Relaxed structures: Pm-3m RuAl(100) on P21/c HfO2(11-1)

10 cells of RuAl(100) on 2 of HfO2(11-1), with [012] along [101]; the film is strained by +0.9% and −2.6% in the plane and +1.0% along its normal. The learned potential PET-MAD placed the film on the substrate, for up to three pairs of terminations. DFT then relaxed up to 6 Å on each side of the interface, with the rest of the substrate held and the rest of the film rigid, and the same atoms of each slab alone.

The interface (40 Al, 48 Hf, 96 O and 40 Ru atoms), relaxed in r2SCAN+rVV10:
224
Lattice="6.7011 0 0 -0.268 13.0119 0 0 0 43.2" pbc="T T F"
O 4.355 2.137 6.704
O 0.871 8.643 6.704
O 1.393 1.304 7.15
O 4.61 7.81 7.15
O 6.086 4.485 7.249
O 2.601 10.991 7.249
Hf 6.097 2.254 7.599
Hf 2.613 8.76 7.599
O 5.948 0.157 7.653
O 2.463 6.662 7.653
O 3.078 4.288 7.812
O 6.294 10.794 7.812
Hf 4.458 5.872 7.873
Hf 0.974 12.378 7.873
Hf 2.988 2.244 8.134
Hf 6.205 8.75 8.134
Hf 1.156 5.16 8.159
Hf 4.373 11.666 8.159
O 3.2 0.106 8.657
O 6.416 6.612 8.657
O 1.008 3.191 8.862
O 4.224 9.697 8.862
O 4.912 2.402 9.194
O 1.428 8.909 9.194
O 4.22 6.134 9.834
O 0.735 12.64 9.834
O 1.455 5.437 10.217
O 4.672 11.943 10.217
O 2.738 2.02 10.434
O 5.955 8.526 10.434
Hf 6.169 6.36 10.758
Hf 2.684 12.866 10.758
O 5.993 4.32 10.913
O 2.509 10.826 10.913
Hf 1.229 3.392 10.997
Hf 4.445 9.898 10.997
Hf 4.686 2.76 11.187
Hf 1.202 9.266 11.187
O 6.627 1.845 11.3
O 3.143 8.351 11.3
Hf 2.943 6.339 11.464
Hf 6.16 12.845 11.464
O 3.189 4.167 11.763
O 6.406 10.673 11.763
O 4.451 0.744 11.971
O 0.967 7.249 11.971
O 4.879 6.458 12.342
O 1.394 12.964 12.342
O 1.018 3.814 13.011
O 4.235 10.32 13.011
O 4.93 3.023 13.382
O 1.446 9.529 13.382
O 2.709 6.116 13.59
O 5.926 12.622 13.59
Hf 2.956 3.932 13.9
Hf 6.173 10.438 13.9
O 2.761 1.908 14.04
O 5.977 8.414 14.04
Hf 4.698 1.02 14.16
Hf 1.214 7.525 14.16
Hf 1.467 0.35 14.331
Hf 4.683 6.856 14.331
O -0.08 5.967 14.451
O 3.136 12.473 14.451
Hf 6.426 3.943 14.591
Hf 2.941 10.449 14.591
O -0.029 1.759 14.901
O 3.188 8.265 14.901
O 4.452 4.853 15.11
O 0.967 11.358 15.11
O 1.662 4.062 15.48
O 4.879 10.568 15.48
O 4.503 1.417 16.149
O 1.018 7.923 16.149
O 1.714 0.626 16.52
O 4.93 7.132 16.52
O 6.194 3.72 16.729
O 2.709 10.225 16.729
Hf 6.441 1.535 17.038
Hf 2.956 8.041 17.038
O 2.761 6.017 17.179
O 5.977 12.523 17.179
Hf 4.698 5.129 17.298
Hf 1.214 11.635 17.298
Hf 1.467 4.459 17.47
Hf 4.683 10.965 17.47
O 3.404 3.57 17.589
O -0.08 10.076 17.589
Hf 3.209 1.546 17.73
Hf 6.426 8.052 17.73
O -0.029 5.868 18.039
O 3.188 12.374 18.039
O 1.235 2.456 18.248
O 4.452 8.962 18.248
O 5.147 1.665 18.619
O 1.662 8.171 18.619
O 4.503 5.526 19.288
O 1.018 12.032 19.288
O 1.705 4.721 19.66
O 4.926 11.255 19.678
O 2.984 1.313 19.873
O 6.191 7.847 19.858
Hf 6.434 5.648 20.185
Hf 2.947 12.161 20.198
Hf 1.488 2.718 20.432
O 6.252 3.632 20.415
Hf 4.685 9.242 20.432
O 2.745 10.152 20.372
Hf 4.962 2.042 20.619
Hf 1.453 8.568 20.604
O 0.17 1.145 20.659
O 3.378 7.699 20.661
Hf 3.201 5.683 20.851
Hf 6.427 12.158 20.905
O 3.478 3.475 21.159
O -0.047 9.966 21.22
O 1.235 6.573 21.372
O 4.696 0.033 21.471
O 5.126 5.971 21.724
O 1.677 12.379 21.826
O 1.368 2.846 22.444
O 4.487 9.535 22.445
O 5.189 2.237 22.764
O 1.639 8.721 22.774
O 3 5.382 22.933
O 6.16 11.88 23.03
Hf 3.257 3.212 23.289
Hf 6.399 9.665 23.353
O 0.2 5.233 23.495
Hf 1.531 6.755 23.592
Hf 5.034 0.321 23.664
Hf 4.959 6.106 23.739
Hf 1.422 12.646 23.847
O 6.334 7.661 23.946
O 3.138 1.26 24.009
Hf 0.051 3.271 23.993
Hf 3.133 9.712 24.006
O 3.386 11.808 24.05
O 3.467 7.533 24.203
O 0.243 1.087 24.275
O 4.829 4.132 24.305
O 1.228 10.61 24.33
O 1.961 3.768 24.765
O 5.011 9.793 24.925
Ru -0.006 7.141 26.137
Ru 3.98 1.676 26.182
Ru 2.833 5.92 26.21
Ru 4.011 8.152 26.222
Ru 0.036 0.385 26.253
Ru 5.301 4.409 26.292
Ru 1.332 9.738 26.284
Ru 2.865 12.109 26.273
Ru 5.495 11.161 26.36
Ru 1.44 2.949 26.495
Al 0.688 5.149 27.592
Al 6 2.456 27.702
Al 1.974 7.711 27.728
Al 2.191 1.008 27.796
Al 3.48 3.771 27.751
Al 4.821 6.346 27.79
Al 6.059 8.939 27.761
Al 3.327 10.192 27.777
Al 0.766 11.575 27.835
Al 4.54 12.96 27.87
Ru 0.162 0.522 29.222
Ru 1.438 3.156 29.158
Ru 2.712 5.699 29.201
Ru 0.063 7 29.244
Ru 4.046 8.284 29.215
Ru 5.34 10.914 29.186
Ru 4.133 1.842 29.277
Ru 5.474 4.412 29.252
Ru 1.335 9.594 29.27
Ru 2.64 12.187 29.3
Al 2.142 1.171 30.728
Al 6.179 2.456 30.732
Al 3.444 3.779 30.741
Al 4.735 6.356 30.734
Al 2.056 7.649 30.742
Al 6.019 8.963 30.73
Al 3.357 10.238 30.743
Al 0.593 11.571 30.738
Al 4.637 12.865 30.744
Al 0.751 5.061 30.75
Ru 0.174 0.504 32.235
Ru 4.168 1.805 32.235
Ru 1.461 3.107 32.235
Ru 5.455 4.408 32.235
Ru 2.748 5.709 32.235
Ru 0.04 7.01 32.235
Ru 4.034 8.311 32.235
Ru 1.327 9.612 32.235
Ru 5.321 10.914 32.235
Ru 2.614 12.215 32.235
Al 2.172 1.155 33.698
Al 6.166 2.456 33.698
Al 3.459 3.757 33.698
Al 0.751 5.058 33.698
Al 4.745 6.359 33.698
Al 2.038 7.66 33.698
Al 6.032 8.962 33.698
Al 3.325 10.263 33.698
Al 0.618 11.564 33.698
Al 4.611 12.865 33.698
Ru 0.175 0.504 35.253
Ru 4.169 1.805 35.253
Ru 1.462 3.106 35.253
Ru 5.456 4.407 35.253
Ru 2.748 5.708 35.253
Ru 0.041 7.01 35.253
Ru 4.035 8.311 35.253
Ru 1.328 9.612 35.253
Ru 5.322 10.913 35.253
Ru 2.615 12.214 35.253
Al 2.174 1.158 36.542
Al 6.167 2.459 36.542
Al 3.46 3.761 36.542
Al 0.753 5.062 36.542
Al 4.747 6.363 36.542
Al 2.039 7.664 36.542
Al 6.033 8.965 36.542
Al 3.326 10.267 36.542
Al 0.619 11.568 36.542
Al 4.613 12.869 36.542

The strained slab of Pm-3m RuAl(100) alone (40 Al and 40 Ru atoms), relaxed in r2SCAN+rVV10:
80
Lattice="6.7011 0 0 -0.268 13.0119 0 0 0 24" pbc="T T F"
Ru 0.172 0.076 6.89
Ru 4.009 1.911 6.884
Ru 1.633 3.076 6.885
Ru 5.144 4.181 6.884
Ru 2.764 5.349 6.884
Ru -0.089 7.191 6.891
Ru 4.252 8.276 6.881
Ru 1.062 9.543 6.949
Ru 5.447 10.728 6.948
Ru 2.26 11.987 6.882
Al 6.173 2.28 8.245
Al 0.604 4.979 8.245
Al 2.066 7.513 8.232
Al 4.447 12.758 8.23
Al 3.257 10.134 8.323
Al 2.093 1.02 8.374
Al 4.684 6.237 8.373
Al 3.389 3.63 8.544
Al 5.957 8.867 8.557
Al 0.549 11.406 8.556
Ru 0.071 0.385 9.81
Ru 4.125 1.657 9.812
Ru 1.361 2.992 9.811
Ru 5.417 4.267 9.812
Ru 2.652 5.601 9.813
Ru 0.005 6.875 9.808
Ru 3.949 8.184 9.832
Ru 2.561 12.086 9.831
Ru 1.298 9.447 9.853
Ru 5.212 10.826 9.855
Al 2.096 1.034 11.309
Al 6.095 2.328 11.332
Al 3.389 3.629 11.321
Al 0.682 4.931 11.332
Al 4.682 6.224 11.309
Al 1.973 7.519 11.349
Al 5.959 8.832 11.334
Al 3.255 10.135 11.346
Al 0.551 11.439 11.334
Al 4.536 12.752 11.349
Ru 0.105 0.377 12.813
Ru 4.099 1.678 12.813
Ru 1.392 2.979 12.813
Ru 5.386 4.28 12.813
Ru 2.679 5.582 12.813
Ru -0.029 6.883 12.813
Ru 3.965 8.184 12.813
Ru 1.258 9.485 12.813
Ru 5.252 10.786 12.813
Ru 2.545 12.087 12.813
Al 2.103 1.027 14.277
Al 6.097 2.328 14.277
Al 3.39 3.63 14.277
Al 0.682 4.931 14.277
Al 4.676 6.232 14.277
Al 1.969 7.533 14.277
Al 5.963 8.834 14.277
Al 3.256 10.135 14.277
Al 0.548 11.437 14.277
Al 4.542 12.738 14.277
Ru 0.106 0.376 15.832
Ru 4.1 1.677 15.832
Ru 1.393 2.979 15.832
Ru 5.387 4.28 15.832
Ru 2.679 5.581 15.832
Ru -0.028 6.882 15.832
Ru 3.966 8.184 15.832
Ru 1.259 9.485 15.832
Ru 5.253 10.786 15.832
Ru 2.545 12.087 15.832
Al 2.105 1.031 17.121
Al 6.098 2.332 17.121
Al 3.391 3.633 17.121
Al 0.684 4.934 17.121
Al 4.678 6.236 17.121
Al 1.97 7.537 17.121
Al 5.964 8.838 17.121
Al 3.257 10.139 17.121
Al 0.55 11.44 17.121
Al 4.544 12.741 17.121

The interface (40 Al, 48 Hf, 96 O and 40 Ru atoms), relaxed in r2SCAN+rVV10:
224
Lattice="6.7011 0 0 -0.268 13.0119 0 0 0 43.2" pbc="T T F"
O 4.355 2.137 6.62
O 0.871 8.643 6.62
O 1.393 1.304 7.066
O 4.61 7.81 7.066
O 6.086 4.485 7.165
O 2.601 10.991 7.165
Hf 6.097 2.254 7.515
Hf 2.613 8.76 7.515
O 5.948 0.157 7.57
O 2.463 6.662 7.57
O 3.078 4.288 7.728
O 6.294 10.794 7.728
Hf 4.458 5.872 7.789
Hf 0.974 12.378 7.789
Hf 2.988 2.244 8.051
Hf 1.156 5.16 8.076
Hf 6.205 8.75 8.051
Hf 4.373 11.666 8.076
O 3.2 0.106 8.574
O 6.416 6.612 8.574
O 1.008 3.191 8.778
O 4.224 9.697 8.778
O 4.912 2.402 9.11
O 1.428 8.909 9.11
O 4.22 6.134 9.751
O 0.735 12.64 9.751
O 1.455 5.437 10.133
O 4.672 11.943 10.133
O 2.738 2.02 10.351
O 5.955 8.526 10.351
Hf 6.169 6.36 10.675
Hf 2.684 12.866 10.675
O 5.993 4.32 10.83
O 2.509 10.826 10.83
Hf 1.229 3.392 10.914
Hf 4.445 9.898 10.914
Hf 4.686 2.76 11.103
Hf 1.202 9.266 11.103
O 6.627 1.845 11.217
O 3.143 8.351 11.217
Hf 2.943 6.339 11.38
Hf 6.16 12.845 11.38
O 3.189 4.167 11.679
O 6.406 10.673 11.679
O 4.451 0.744 11.888
O 0.967 7.249 11.888
O 4.879 6.458 12.258
O 1.394 12.964 12.258
O 1.018 3.814 12.928
O 4.235 10.32 12.928
O 4.93 3.023 13.298
O 1.446 9.529 13.298
O 2.709 6.116 13.507
O 5.926 12.622 13.507
Hf 2.956 3.932 13.816
Hf 6.173 10.438 13.816
O 2.761 1.908 13.957
O 5.977 8.414 13.957
Hf 4.698 1.02 14.076
Hf 1.214 7.525 14.076
Hf 1.467 0.35 14.248
Hf 4.683 6.856 14.248
O -0.08 5.967 14.367
O 3.136 12.473 14.367
Hf 6.426 3.943 14.508
Hf 2.941 10.449 14.508
O -0.029 1.759 14.817
O 3.188 8.265 14.817
O 4.452 4.853 15.026
O 0.967 11.358 15.026
O 1.662 4.062 15.397
O 4.879 10.568 15.397
O 4.503 1.417 16.066
O 1.018 7.923 16.066
O 1.714 0.626 16.436
O 4.93 7.132 16.436
O 6.194 3.72 16.645
O 2.709 10.225 16.645
Hf 6.441 1.535 16.955
Hf 2.956 8.041 16.955
O 2.761 6.017 17.095
O 5.977 12.523 17.095
Hf 4.698 5.129 17.215
Hf 1.214 11.635 17.215
Hf 1.467 4.459 17.386
Hf 4.683 10.965 17.386
O 3.404 3.57 17.506
O -0.08 10.076 17.506
Hf 3.209 1.546 17.646
Hf 6.426 8.052 17.646
O -0.029 5.868 17.956
O 3.188 12.374 17.956
O 1.235 2.456 18.164
O 4.452 8.962 18.164
O 5.147 1.665 18.535
O 1.662 8.171 18.535
O 4.503 5.526 19.204
O 1.018 12.032 19.204
O 1.708 4.751 19.567
O 4.936 11.253 19.582
O 2.982 1.31 19.786
O 6.187 7.829 19.797
O 6.239 3.606 20.149
Hf 6.436 5.636 20.098
Hf 2.964 12.142 20.095
O 2.75 10.125 20.209
Hf 1.469 2.727 20.32
Hf 4.696 9.246 20.38
Hf 4.964 2.058 20.518
Hf 1.446 8.567 20.535
O 0.203 1.166 20.644
O 3.417 7.67 20.671
Hf 3.184 5.663 20.772
Hf 6.436 12.147 20.801
O 3.444 3.465 21.057
O -0.024 9.998 21.13
O 4.732 0.048 21.345
O 1.21 6.553 21.331
O 5.155 5.608 21.718
O 1.68 12.323 21.695
O 1.23 3.273 22.28
O 4.463 9.724 22.331
O 1.737 8.836 22.648
O 5.265 2.314 22.652
O 2.95 5.509 22.903
O 6.24 12.021 22.987
O 6.118 7.7 23.102
Hf 3.234 3.291 23.152
Hf 6.465 9.706 23.319
Hf 5.035 0.376 23.492
O 3.075 1.3 23.47
Hf 4.823 6.227 23.62
Hf 1.392 6.937 23.57
Hf 1.49 12.748 23.658
O 3.436 11.885 23.773
Hf 0.021 3.364 23.907
Hf 3.175 9.768 23.909
O 0.37 1.31 24.34
O -0.011 5.507 24.26
O 3.377 7.571 24.343
O 4.715 3.99 24.416
O 1.338 10.801 24.434
O 1.943 3.723 24.639
O 5.058 9.816 24.732
Al 0.781 1.69 26.273
Al 4.73 3.229 26.309
Al 2.125 4.362 26.325
Al 6.249 5.717 26.302
Al 3.388 7.152 26.258
Al 0.713 8.318 26.252
Al 1.776 10.914 26.338
Al 3.564 0.502 26.447
Al 4.801 9.64 26.48
Al 5.88 12.185 26.577
Ru 0.1 3.709 27.557
Ru 4.12 5.15 27.635
Ru 1.46 6.369 27.632
Ru 2.695 9.033 27.637
Ru 5.492 1.205 27.722
Ru 2.809 2.455 27.718
Ru 5.423 7.624 27.676
Ru 1.26 12.875 27.656
Ru 3.908 11.551 27.794
Ru -0.014 10.247 27.85
Al 0.81 1.817 29.22
Al 4.809 3.165 29.203
Al 2.11 4.425 29.187
Al 6.151 5.682 29.187
Al 3.384 7.056 29.213
Al 0.721 8.271 29.22
Al 3.522 0.519 29.266
Al 4.668 9.582 29.273
Al 1.959 10.934 29.288
Al 5.952 12.253 29.279
Ru 5.521 1.189 30.74
Ru 2.816 2.482 30.739
Ru 0.117 3.768 30.721
Ru 4.11 5.082 30.723
Ru 1.406 6.357 30.73
Ru 5.403 7.65 30.735
Ru 2.679 8.968 30.749
Ru 1.258 12.888 30.746
Ru -0.026 10.262 30.769
Ru 3.971 11.573 30.764
Al 3.529 0.515 32.218
Al 0.822 1.816 32.218
Al 4.816 3.118 32.218
Al 2.108 4.419 32.218
Al 6.102 5.72 32.218
Al 3.395 7.021 32.218
Al 0.688 8.322 32.218
Al 4.682 9.623 32.218
Al 1.974 10.925 32.218
Al 5.968 12.226 32.218
Ru 5.528 1.167 33.718
Ru 2.821 2.468 33.718
Ru 0.114 3.769 33.718
Ru 4.108 5.07 33.718
Ru 1.4 6.371 33.718
Ru 5.394 7.673 33.718
Ru 2.687 8.974 33.718
Ru -0.02 10.275 33.718
Ru 3.974 11.576 33.718
Ru 1.266 12.877 33.718
Al 3.532 0.516 35.198
Al 0.825 1.817 35.198
Al 4.818 3.118 35.198
Al 2.111 4.42 35.198
Al 6.105 5.721 35.198
Al 3.398 7.022 35.198
Al 0.69 8.323 35.198
Al 4.684 9.624 35.198
Al 1.977 10.925 35.198
Al 5.971 12.227 35.198
Ru 5.53 1.168 36.613
Ru 2.822 2.469 36.613
Ru 0.115 3.77 36.613
Ru 4.109 5.071 36.613
Ru 1.402 6.372 36.613
Ru 5.396 7.674 36.613
Ru 2.688 8.975 36.613
Ru -0.019 10.276 36.613
Ru 3.975 11.577 36.613
Ru 1.268 12.878 36.613

The strained slab of Pm-3m RuAl(100) alone (40 Al and 40 Ru atoms), relaxed in r2SCAN+rVV10:
80
Lattice="6.7011 0 0 -0.268 13.0119 0 0 0 24" pbc="T T F"
Al 3.507 0.485 6.916
Al 0.8 1.786 6.916
Al 4.793 3.087 6.916
Al 2.086 4.389 6.916
Al 6.08 5.69 6.916
Al 3.373 6.991 6.916
Al 0.666 8.292 6.916
Al 4.66 9.594 6.916
Al 1.952 10.895 6.916
Al 5.946 12.196 6.916
Ru 5.504 1.136 8.161
Ru 2.797 2.437 8.161
Ru 0.089 3.738 8.161
Ru 4.083 5.039 8.161
Ru 1.376 6.34 8.161
Ru 5.37 7.642 8.161
Ru 2.663 8.943 8.161
Ru -0.045 10.244 8.161
Ru 3.949 11.545 8.161
Ru 1.242 12.846 8.161
Al 3.507 0.485 9.723
Al 0.8 1.786 9.723
Al 4.793 3.087 9.723
Al 2.086 4.389 9.723
Al 6.08 5.69 9.723
Al 3.373 6.991 9.723
Al 0.666 8.292 9.723
Al 4.659 9.593 9.723
Al 1.952 10.895 9.723
Al 5.946 12.196 9.723
Ru 5.504 1.136 11.221
Ru 2.796 2.437 11.221
Ru 0.089 3.738 11.221
Ru 4.083 5.039 11.221
Ru 1.376 6.34 11.221
Ru 5.37 7.642 11.221
Ru 2.663 8.943 11.221
Ru -0.045 10.244 11.221
Ru 3.949 11.545 11.221
Ru 1.242 12.846 11.221
Al 3.507 0.485 12.699
Al 0.799 1.786 12.699
Al 4.793 3.087 12.699
Al 2.086 4.388 12.699
Al 6.08 5.69 12.699
Al 3.373 6.991 12.699
Al 0.665 8.292 12.699
Al 4.659 9.593 12.699
Al 1.952 10.894 12.699
Al 5.946 12.196 12.699
Ru 5.506 1.137 14.199
Ru 2.799 2.438 14.199
Ru 0.091 3.739 14.199
Ru 4.085 5.04 14.199
Ru 1.378 6.341 14.199
Ru 5.372 7.642 14.199
Ru 2.665 8.944 14.199
Ru -0.043 10.245 14.199
Ru 3.951 11.546 14.199
Ru 1.244 12.847 14.199
Al 3.509 0.486 15.679
Al 0.802 1.787 15.679
Al 4.796 3.088 15.679
Al 2.088 4.389 15.679
Al 6.082 5.691 15.679
Al 3.375 6.992 15.679
Al 0.668 8.293 15.679
Al 4.662 9.594 15.679
Al 1.954 10.895 15.679
Al 5.948 12.196 15.679
Ru 5.507 1.137 17.094
Ru 2.8 2.439 17.094
Ru 0.092 3.74 17.094
Ru 4.086 5.041 17.094
Ru 1.379 6.342 17.094
Ru 5.373 7.643 17.094
Ru 2.666 8.945 17.094
Ru -0.042 10.246 17.094
Ru 3.952 11.547 17.094
Ru 1.245 12.848 17.094
